TiPtHg (P4/nmm)

TiPtHg was derived from TiPtAu (P4/nmm; itself a constructed crystal) by replacing Au by Hg.

How was it computed?
Our DFT code relaxed the cell in r2SCAN, with our DFT code's soft PAW datasets, plane waves to 500 eV, Gaussian smearing of 0.1 eV. A copy was also relaxed with the hybrid HSE06 (our DFT code) and PBEsol (our DFT code).

Computing times, on virtual CPUs of a shared AMD EPYC server
Method | k-points | One run
r2SCAN (our DFT code) | 11×11×5 | 56 s on 1 CPU
r2SCAN (VASP) | 11×11×5 | not given
PBEsol (our DFT code) | 11×11×5 | 49 s on 1 CPU
r2SCAN+SOC (our DFT code) | 11×11×5 | 1.8 min on 1 CPU
HSE12s (our DFT code) | 9×9×4 | 60 s on 6 CPUs
HSE06 (our DFT code) | 9×9×4 | 70 s on 6 CPUs
PBEsol+DMFT (w2dynamics) | 12×12×4 | not given
One run is the wall time to compute the 6-atom cell from scratch, at fixed geometry with those k-points, plus any analysis of its bands, orbitals and charges, which differs between methods. DMFT's k-points and times are for primitive cells, which can have fewer atoms, and one run covers its bands and all the iterations of its loop.

HSE06 tends to make a metal's bands too wide and its moments too large, so a GGA is often nearer to measurement. The density of states is a broadened average over interpolated bands, and can be 20% or more from the value at the Fermi level itself.

Where are the atoms?
The crystal is tetragonal (P4/nmm). Its primitive cell in fractional coordinates:
a, b, c = 3.354, 3.354, 9.484 Å; α, β, γ = 90°, 90°, 90°
Ti 0.5 0 0.2042
Ti 0 0.5 0.7958
Pt 0.5 0 0.9143
Pt 0 0.5 0.0857
Hg 0.5 0 0.6007
Hg 0 0.5 0.3993

What is known of its stability?
At 0 K, r2SCAN finds no imaginary vibration at the zone centre, though the machine-learned potential MACE-MPA-0 finds a vibration that is very soft or unstable.

What does the calculation predict?
Property | Method and value
Formation energy (eV/atom) | r2SCAN gives −0.509, HSE06 gives −0.556, PBEsol gives −0.510
Volume per atom (Å³) | r2SCAN gives 17.78, HSE06 gives 17.80, PBEsol gives 17.26
Bulk modulus (GPa) | PBEsol gives 129
Density of states at E_F (states/eV per atom) | r2SCAN gives 0.78, HSE06 gives 0.51, PBEsol gives 0.90
Shear modulus (GPa) | PBEsol gives 38

It has no band gap in r2SCAN, and the states at the Fermi level are mainly Ti d. It has none in HSE12s or HSE06 either. Local-orbital vdW-DF2 in the program SIESTA disagrees on the volume per atom, giving 20.43 Å³. The machine-learned potential MACE-MPA-0 disagrees on the bulk modulus, giving 93 GPa. Dynamical mean-field theory (PBEsol+DMFT in w2dynamics; U = 3.7 eV and J = 0.57 eV on Ti d) describes the paramagnet at 600 K. Such results depend on U and J. The paramagnet is a Fermi liquid. It has a mass enhancement of 1.2 and no large unscreened d moment.